Relaxed structures from a DFT study of Rh on Al's site at the top of the slip by 1/6[11-2] on (111) in Al (Fm-3m)

They can include metastable forms and reference structures, such as a clean host or a free molecule. Learned potentials proposed many of the starting structures, and made any amorphous part.

A guest at one site (Al119Rh), relaxed in r2SCAN with the slip held:
120
Lattice="8.4746 -4.8928 0 0 9.7857 0 -0.5367 1.3211 23.1766" pbc="T T T"
Al 5.65 -1.631 1.104
Al 1.414 0.816 1.105
Al 4.236 0.816 1.104
Al 7.063 0.815 1.106
Al -0.001 3.262 1.103
Al 2.826 3.26 1.106
Al 5.652 3.262 1.103
Al 1.413 5.71 1.106
Al 4.236 5.708 1.106
Al 7.061 5.708 1.106
Al 0 8.155 1.106
Al 2.824 8.154 1.102
Al 4.235 -0.816 3.417
Al 7.062 -0.817 3.415
Al 0.002 1.632 3.416
Al 2.826 1.631 3.435
Al 5.65 1.633 3.419
Al 1.411 4.076 3.417
Al 4.239 4.077 3.417
Al 7.063 4.077 3.417
Al -0.001 6.524 3.41
Al 2.824 6.525 3.415
Al 5.649 6.522 3.41
Al 1.415 8.971 3.417
Al 7.058 -2.451 5.725
Al 5.649 0.001 5.725
Al 7.067 2.45 5.736
Al -0.007 4.898 5.728
Al 2.825 4.891 5.724
Al 5.655 4.895 5.736
Al 1.407 7.338 5.724
Al 4.238 7.33 5.728
Al 0.001 9.788 5.729
Al 2.825 0.002 5.755
Al 1.414 2.446 5.754
Al 4.241 2.449 5.756
Al 5.628 -1.625 8.038
Al -0.044 3.28 8.017
Al 5.691 3.285 8.045
Al 1.407 5.686 8.038
Al 2.818 8.107 8.017
Al 1.436 0.829 8.07
Al 4.219 0.832 8.056
Al 7.028 0.837 8.058
Al 2.829 3.238 8.055
Al 4.238 5.667 8.058
Al 7.096 5.72 8.064
Al 0.027 8.178 8.065
Rh 2.846 1.643 10.157
Al 4.208 -0.801 10.287
Al 7.056 -0.82 10.339
Al 1.41 4.046 10.287
Al 2.818 6.521 10.34
Al 0.104 1.648 10.371
Al 5.555 1.634 10.369
Al 4.192 3.993 10.369
Al 7.064 4.079 10.38
Al -0.018 6.546 10.355
Al 5.66 6.497 10.356
Al 1.479 9.051 10.37
Al 3.667 0.547 12.573
Al 2.306 2.901 12.572
Al 5.099 -1.915 12.684
Al 7.931 -1.945 12.716
Al 6.525 0.516 12.708
Al 7.949 2.948 12.746
Al 0.891 5.374 12.683
Al 3.71 5.393 12.707
Al 6.528 5.41 12.745
Al 2.281 7.842 12.717
Al 0.841 0.485 12.763
Al 5.154 2.974 12.768
Al 3.701 -1.113 15.008
Al 6.522 -1.118 15.023
Al 2.295 1.326 14.975
Al 5.101 1.314 15.023
Al 7.941 1.317 15.03
Al 0.886 3.762 15.008
Al 3.689 3.76 15.023
Al 2.293 6.208 15.023
Al 5.111 6.219 15.031
Al 7.933 -3.566 15.052
Al 6.531 3.77 15.059
Al 0.878 8.654 15.053
Al 6.521 -2.753 17.345
Al 2.292 -0.305 17.338
Al 5.114 -0.311 17.343
Al 7.943 -0.314 17.334
Al 0.882 2.137 17.337
Al 3.696 2.134 17.337
Al 6.524 2.129 17.34
Al 2.289 4.584 17.343
Al 5.106 4.586 17.341
Al 0.877 7.024 17.345
Al 3.699 7.035 17.334
Al 7.94 4.584 17.356
Al 5.111 -1.942 19.656
Al 7.939 -1.942 19.653
Al 0.876 0.507 19.658
Al 3.701 0.507 19.66
Al 6.527 0.504 19.655
Al 7.938 2.95 19.658
Al 2.29 2.951 19.658
Al 5.113 2.951 19.653
Al 0.875 5.397 19.657
Al 3.7 5.401 19.656
Al 6.523 5.399 19.659
Al 2.288 7.846 19.652
Al 7.938 -3.571 21.968
Al 3.701 -1.126 21.966
Al 6.525 -1.127 21.968
Al 2.289 1.323 21.967
Al 5.114 1.322 21.966
Al 7.938 1.321 21.969
Al 0.876 3.767 21.965
Al 3.701 3.768 21.964
Al 6.526 3.767 21.968
Al 2.288 6.214 21.969
Al 5.112 6.214 21.969
Al 0.875 8.66 21.966

A guest at one site (Al119Rh), relaxed in r2SCAN with the slip held:
120
Lattice="8.4746 -4.8928 0 0 9.7857 0 -0.5367 1.3211 23.1766" pbc="T T T"
Al 5.65 -1.631 1.107
Al 1.412 0.815 1.127
Al 4.236 0.817 1.112
Al 7.062 0.815 1.102
Al -0.001 3.259 1.11
Al 2.826 3.26 1.11
Al 5.65 3.262 1.108
Al 1.412 5.709 1.108
Al 4.237 5.709 1.102
Al 7.064 5.71 1.11
Al 0.003 8.155 1.11
Al 2.822 8.155 1.11
Al 4.233 -0.814 3.417
Al 7.059 -0.813 3.418
Al 2.823 1.63 3.449
Al 5.654 1.632 3.418
Al 1.412 4.073 3.417
Al 4.24 4.08 3.417
Al 7.067 4.081 3.418
Al -0.001 6.52 3.418
Al 2.825 6.519 3.418
Al 5.647 6.524 3.418
Al 1.412 8.974 3.45
Al 0.003 1.63 3.45
Al 7.03 -2.431 5.722
Al 5.622 0.013 5.737
Al 4.27 2.465 5.719
Al 7.086 2.464 5.739
Al 0 4.862 5.736
Al 2.822 4.861 5.737
Al 5.676 4.905 5.738
Al 1.41 7.304 5.723
Al 4.212 7.354 5.737
Al 2.798 0.018 5.767
Al 1.414 2.414 5.766
Al 0.032 9.805 5.778
Al 5.644 -1.633 8.025
Rh 1.436 0.829 7.979
Al 4.178 0.816 8.02
Al 7.059 0.818 8.027
Al 0.028 3.204 8.021
Al 2.796 3.208 8.021
Al 5.65 3.263 8.027
Al 1.408 5.705 8.025
Al 4.238 5.704 8.027
Al 7.122 5.703 8.032
Al 0.026 8.21 8.031
Al 2.789 8.208 8.021
Al 4.266 -0.837 10.336
Al 7.085 -0.825 10.312
Al 0.032 1.611 10.277
Al 2.795 1.612 10.285
Al 5.622 1.619 10.32
Al 1.408 4.114 10.336
Al 4.213 4.059 10.32
Al 5.678 6.506 10.325
Al 0 6.558 10.325
Al 2.828 6.55 10.312
Al 1.411 9.008 10.278
Al 7.034 4.061 10.354
Al 5.118 -1.941 12.714
Al 7.943 -1.946 12.701
Al 0.869 0.501 12.672
Al 3.697 0.511 12.698
Al 6.524 0.507 12.702
Al 2.291 2.946 12.698
Al 7.935 2.947 12.731
Al 5.119 2.955 12.713
Al 0.879 5.404 12.715
Al 3.701 5.397 12.703
Al 6.52 5.398 12.73
Al 2.286 7.852 12.702
Al 7.941 -3.572 15.03
Al 3.702 -1.124 15.031
Al 6.529 -1.125 15.027
Al 2.284 1.319 15.021
Al 5.113 1.318 15.029
Al 7.937 1.317 15.036
Al 0.878 3.767 15.031
Al 3.698 3.769 15.029
Al 6.524 3.767 15.043
Al 2.29 6.216 15.027
Al 5.109 6.215 15.036
Al 0.877 8.663 15.031
Al 6.526 -2.757 17.342
Al 2.288 -0.308 17.346
Al 5.114 -0.309 17.343
Al 7.939 -0.312 17.345
Al 0.877 2.136 17.346
Al 3.698 2.136 17.339
Al 6.525 2.135 17.346
Al 2.289 4.584 17.343
Al 5.111 4.583 17.347
Al 7.938 4.583 17.347
Al 0.876 7.029 17.341
Al 3.7 7.03 17.344
Al 5.113 -1.942 19.66
Al 7.938 -1.942 19.657
Al 0.876 0.507 19.659
Al 3.702 0.507 19.657
Al 6.525 0.505 19.661
Al 2.289 2.953 19.655
Al 5.113 2.951 19.659
Al 7.937 2.952 19.658
Al 0.876 5.398 19.66
Al 3.7 5.398 19.661
Al 6.525 5.399 19.66
Al 2.288 7.845 19.658
Al 7.939 -3.572 21.972
Al 3.7 -1.124 21.971
Al 6.524 -1.126 21.97
Al 2.287 1.321 21.971
Al 5.114 1.321 21.973
Al 7.939 1.322 21.973
Al 0.876 3.765 21.972
Al 3.702 3.768 21.97
Al 6.526 3.769 21.972
Al 2.287 6.214 21.973
Al 5.113 6.214 21.972
Al 0.875 8.659 21.97

A guest at one site (Al119Rh), relaxed in r2SCAN with the slip held:
120
Lattice="8.4746 -4.8928 0 0 9.7857 0 -0.5367 1.3211 23.1766" pbc="T T T"
Al 5.647 -1.63 1.109
Al 1.412 0.819 1.142
Al 4.232 0.819 1.11
Al 7.06 0.818 1.109
Al 0.003 3.261 1.143
Al 2.821 3.26 1.144
Al 5.654 3.263 1.11
Al 1.412 5.702 1.109
Al 4.24 5.711 1.11
Al 7.067 5.712 1.109
Al -0.001 8.151 1.109
Al 2.826 8.151 1.109
Al 4.212 -0.799 3.426
Al 7.031 -0.797 3.409
Al 5.622 1.645 3.425
Al 4.269 4.096 3.41
Al 7.088 4.094 3.427
Al 0.002 6.493 3.425
Al 2.822 6.492 3.425
Al 5.676 6.538 3.427
Al 1.413 8.933 3.409
Al 0.03 1.649 3.463
Al 2.795 1.649 3.463
Al 1.413 4.042 3.463
Al 7.124 -2.446 5.718
Al 5.651 0 5.717
Al 2.794 0.055 5.716
Rh 1.408 2.443 5.696
Al 4.177 2.448 5.714
Al 7.062 2.447 5.716
Al 0.032 4.839 5.716
Al 2.796 4.839 5.714
Al 5.65 4.893 5.718
Al 1.413 7.341 5.717
Al 4.237 7.338 5.717
Al 0.031 9.84 5.717
Al 5.677 -1.648 8.007
Al 4.268 0.798 8.019
Al 7.088 0.798 8.005
Al 1.412 0.852 7.962
Al 0.031 3.243 7.961
Al 2.794 3.243 7.96
Al 5.622 3.249 8.006
Al 1.413 5.743 8.019
Al 4.213 5.691 8.005
Al 7.033 5.691 8.021
Al 0 8.188 8.007
Al 2.823 8.187 8.005
Al 4.237 -0.82 10.328
Al 7.069 -0.817 10.326
Al 0.004 1.633 10.293
Al 2.823 1.632 10.293
Al 5.65 1.635 10.33
Al 1.413 4.074 10.294
Al 4.229 4.072 10.334
Al 7.061 4.076 10.33
Al -0.003 6.527 10.328
Al 2.829 6.523 10.33
Al 5.648 6.524 10.331
Al 1.414 8.977 10.326
Al 5.113 -1.939 12.721
Al 7.938 -1.946 12.71
Al 0.871 0.508 12.711
Al 3.7 0.509 12.714
Al 6.527 0.505 12.715
Al 2.287 2.952 12.702
Al 5.115 2.951 12.724
Al 7.939 2.951 12.721
Al 0.879 5.396 12.714
Al 3.701 5.401 12.724
Al 6.522 5.397 12.722
Al 2.289 7.847 12.715
Al 7.937 -3.571 15.038
Al 3.7 -1.124 15.036
Al 6.527 -1.126 15.035
Al 2.287 1.323 15.037
Al 5.113 1.321 15.038
Al 7.94 1.32 15.037
Al 0.877 3.765 15.036
Al 3.698 3.766 15.037
Al 6.526 3.767 15.041
Al 2.289 6.214 15.038
Al 5.112 6.215 15.041
Al 0.876 8.661 15.034
Al 2.288 -0.309 17.348
Al 5.113 -0.311 17.35
Al 7.939 -0.311 17.346
Al 0.876 2.138 17.349
Al 3.701 2.137 17.348
Al 2.288 4.583 17.346
Al 7.938 4.583 17.349
Al 6.526 -2.756 17.35
Al 6.525 2.136 17.352
Al 5.112 4.582 17.351
Al 0.875 7.029 17.351
Al 3.699 7.029 17.351
Al 5.113 -1.941 19.665
Al 7.939 -1.941 19.665
Al 0.875 0.505 19.663
Al 3.701 0.506 19.664
Al 6.524 0.505 19.662
Al 2.286 2.952 19.664
Al 5.114 2.952 19.665
Al 7.939 2.953 19.665
Al 0.875 5.396 19.664
Al 3.702 5.399 19.663
Al 6.526 5.4 19.665
Al 2.287 7.845 19.666
Al 7.941 -3.571 21.978
Al 3.701 -1.125 21.968
Al 6.528 -1.124 21.977
Al 2.285 1.322 21.977
Al 5.113 1.321 21.975
Al 7.937 1.318 21.977
Al 0.875 3.766 21.994
Al 3.699 3.769 21.979
Al 6.526 3.768 21.968
Al 2.289 6.212 21.977
Al 5.113 6.214 21.974
Al 0.876 8.661 21.975

A guest at one site (Al119Rh), relaxed in r2SCAN with the slip held:
120
Lattice="8.4746 -4.8928 0 0 9.7857 0 -0.5367 1.3211 23.1766" pbc="T T T"
Al 5.626 -1.615 1.117
Al 8.446 -1.614 1.102
Al 7.036 0.828 1.117
Al 5.679 3.279 1.103
Al 1.415 5.679 1.116
Al 4.235 5.678 1.116
Al 7.088 5.721 1.118
Al 2.825 8.121 1.103
Al 0.024 8.171 1.118
Al 1.443 0.834 1.158
Al 4.207 0.833 1.157
Al 2.825 3.227 1.157
Al 4.207 -0.763 3.406
Al 7.062 -0.816 3.405
Al 0.06 1.631 3.408
Rh 2.825 1.63 3.411
Al 5.59 1.631 3.405
Al 1.443 4.025 3.405
Al 4.207 4.025 3.405
Al 7.062 4.078 3.406
Al -0.001 6.524 3.405
Al 2.825 6.524 3.405
Al 5.65 6.523 3.406
Al 1.443 9.023 3.407
Al 7.089 -2.459 5.696
Al 2.825 0.034 5.658
Al 5.679 -0.018 5.711
Al 1.442 2.429 5.657
Al 4.208 2.428 5.657
Al 7.037 2.433 5.695
Al 0.024 4.876 5.695
Al 2.824 4.927 5.711
Al 5.625 4.878 5.695
Al 1.416 7.37 5.696
Al 4.235 7.37 5.696
Al -0.029 9.769 5.711
Al 5.653 -1.633 8.013
Al 1.416 0.817 7.979
Al 4.235 0.816 7.98
Al 7.065 0.814 8.013
Al 0.006 3.26 8.011
Al 2.825 3.259 7.981
Al 5.644 3.258 8.012
Al 1.412 5.713 8.013
Al 4.237 5.712 8.013
Al 7.059 5.707 8.013
Al -0.003 8.153 8.013
Al 2.826 8.161 8.012
Al 4.238 -0.815 10.329
Al 7.062 -0.816 10.331
Al 0.002 1.632 10.327
Al 2.825 1.631 10.315
Al 5.648 1.629 10.331
Al 1.414 4.078 10.329
Al 4.235 4.078 10.33
Al 7.062 4.078 10.331
Al -0.001 6.525 10.338
Al 2.824 6.523 10.331
Al 5.65 6.523 10.338
Al 1.414 8.971 10.329
Al 5.113 -1.939 12.72
Al 7.937 -1.941 12.719
Al 0.874 0.505 12.722
Al 3.699 0.508 12.72
Al 6.527 0.507 12.72
Al 2.289 2.95 12.721
Al 5.113 2.952 12.72
Al 7.938 2.952 12.723
Al 0.877 5.397 12.721
Al 3.703 5.399 12.72
Al 6.525 5.398 12.722
Al 2.287 7.844 12.719
Al 7.938 -3.572 15.042
Al 3.7 -1.125 15.04
Al 6.526 -1.126 15.042
Al 2.289 1.322 15.042
Al 5.114 1.322 15.041
Al 7.937 1.32 15.043
Al 0.876 3.767 15.039
Al 3.701 3.768 15.039
Al 6.526 3.767 15.043
Al 2.288 6.214 15.043
Al 5.112 6.214 15.043
Al 0.875 8.66 15.041
Al 6.525 -2.756 17.355
Al 2.288 -0.311 17.353
Al 5.113 -0.309 17.355
Al 7.937 -0.31 17.353
Al 0.876 2.137 17.355
Al 3.699 2.136 17.355
Al 6.526 2.136 17.356
Al 2.288 4.581 17.355
Al 5.115 4.584 17.353
Al 7.938 4.585 17.355
Al 0.876 7.03 17.356
Al 3.7 7.029 17.356
Al 5.113 -1.941 19.661
Al 7.94 -1.94 19.67
Al 0.879 0.506 19.67
Al 3.698 0.506 19.67
Al 6.525 0.506 19.667
Al 2.288 2.951 19.684
Al 5.111 2.954 19.672
Al 7.938 2.953 19.661
Al 0.875 5.396 19.67
Al 3.701 5.396 19.67
Al 6.525 5.398 19.667
Al 2.288 7.846 19.668
Al 7.943 -3.568 21.977
Al 3.702 -1.129 21.977
Al 6.522 -1.125 21.977
Al 2.288 1.326 22.008
Al 5.108 1.324 21.978
Al 7.936 1.324 21.977
Al 0.879 3.766 22.009
Al 3.697 3.766 22.009
Al 6.528 3.768 21.977
Al 2.288 6.208 21.977
Al 5.115 6.215 21.977
Al 0.875 8.657 21.977

A guest at one site (Al119Rh), relaxed in r2SCAN with the slip held:
120
Lattice="8.4746 -4.8928 0 0 9.7857 0 -0.5367 1.3211 23.1766" pbc="T T T"
Al 5.65 -1.631 1.099
Rh 1.412 0.815 1.105
Al 4.177 0.816 1.098
Al 7.062 0.816 1.098
Al 0.03 3.21 1.099
Al 2.795 3.209 1.098
Al 5.65 3.262 1.099
Al 1.413 5.708 1.099
Al 4.238 5.707 1.099
Al 7.122 5.709 1.099
Al 0.03 8.207 1.099
Al 2.795 8.207 1.099
Al 0.03 1.614 3.348
Al 2.795 1.613 3.348
Al 1.413 9.005 3.349
Al 4.267 -0.833 3.402
Al 7.086 -0.832 3.387
Al 5.624 1.618 3.386
Al 1.412 4.111 3.402
Al 4.213 4.061 3.386
Al 7.032 4.06 3.402
Al 5.676 6.511 3.387
Al 0.003 6.554 3.388
Al 2.822 6.554 3.388
Al 7.067 -2.449 5.704
Al 2.822 0.001 5.674
Al 5.653 -0.001 5.705
Al 1.412 2.442 5.674
Al 4.233 2.443 5.705
Al 7.06 2.445 5.704
Al -0.001 4.897 5.705
Al 2.825 4.897 5.705
Al 5.647 4.893 5.704
Al 1.413 7.345 5.705
Al 4.24 7.336 5.705
Al 0.003 9.787 5.673
Al 5.65 -1.632 8.014
Al 1.412 0.816 7.998
Al 4.236 0.814 8.012
Al 7.062 0.816 8.021
Al 0.002 3.262 8.012
Al 2.823 3.262 8.012
Al 5.649 3.262 8.015
Al 1.412 5.708 8.014
Al 4.237 5.708 8.021
Al 7.064 5.707 8.011
Al 0 8.157 8.013
Al 2.825 8.156 8.013
Al 4.237 -0.816 10.334
Al 7.062 -0.816 10.335
Al 0.002 1.632 10.334
Al 2.825 1.631 10.332
Al 5.65 1.63 10.335
Al 1.413 4.078 10.334
Al 4.237 4.076 10.334
Al 7.062 4.077 10.336
Al 0 6.524 10.333
Al 2.824 6.523 10.334
Al 5.649 6.524 10.334
Al 1.413 8.972 10.334
Al 5.113 -1.942 12.726
Al 7.939 -1.942 12.723
Al 0.876 0.507 12.725
Al 3.702 0.506 12.723
Al 6.525 0.505 12.726
Al 2.289 2.952 12.722
Al 5.114 2.952 12.726
Al 7.937 2.951 12.725
Al 0.875 5.398 12.726
Al 3.7 5.399 12.725
Al 6.524 5.399 12.726
Al 2.288 7.845 12.723
Al 7.938 -3.572 15.048
Al 3.7 -1.125 15.047
Al 6.524 -1.126 15.046
Al 2.286 1.321 15.047
Al 5.114 1.321 15.048
Al 7.939 1.321 15.048
Al 0.876 3.765 15.047
Al 3.702 3.768 15.045
Al 6.526 3.769 15.047
Al 2.288 6.214 15.048
Al 5.113 6.214 15.047
Al 0.875 8.659 15.046
Al 6.527 -2.755 17.36
Al 2.286 -0.309 17.36
Al 5.113 -0.309 17.358
Al 7.937 -0.312 17.36
Al 0.876 2.136 17.375
Al 3.699 2.138 17.362
Al 6.526 2.137 17.352
Al 2.289 4.581 17.36
Al 5.113 4.583 17.358
Al 7.941 4.583 17.361
Al 0.876 7.03 17.358
Al 3.701 7.029 17.352
Al 5.11 -1.94 19.67
Al 7.942 -1.942 19.703
Al 0.876 0.511 19.702
Al 3.695 0.509 19.671
Al 6.523 0.508 19.669
Al 7.938 2.948 19.669
Al 2.284 2.95 19.703
Al 5.116 2.953 19.67
Al 0.876 5.392 19.67
Al 3.703 5.4 19.67
Al 6.53 5.402 19.67
Al 2.289 7.841 19.669
Al 3.678 -1.109 21.985
Al 6.497 -1.109 21.97
Al -0.506 1.34 22.026
Al 2.257 1.339 22.026
Al 5.087 1.334 21.985
Al 7.94 1.292 21.985
Al 0.876 3.732 22.025
Al 3.729 3.784 21.971
Al 6.549 3.784 21.987
Al 2.286 6.184 21.985
Al 5.138 6.226 21.986
Al 0.876 8.627 21.97
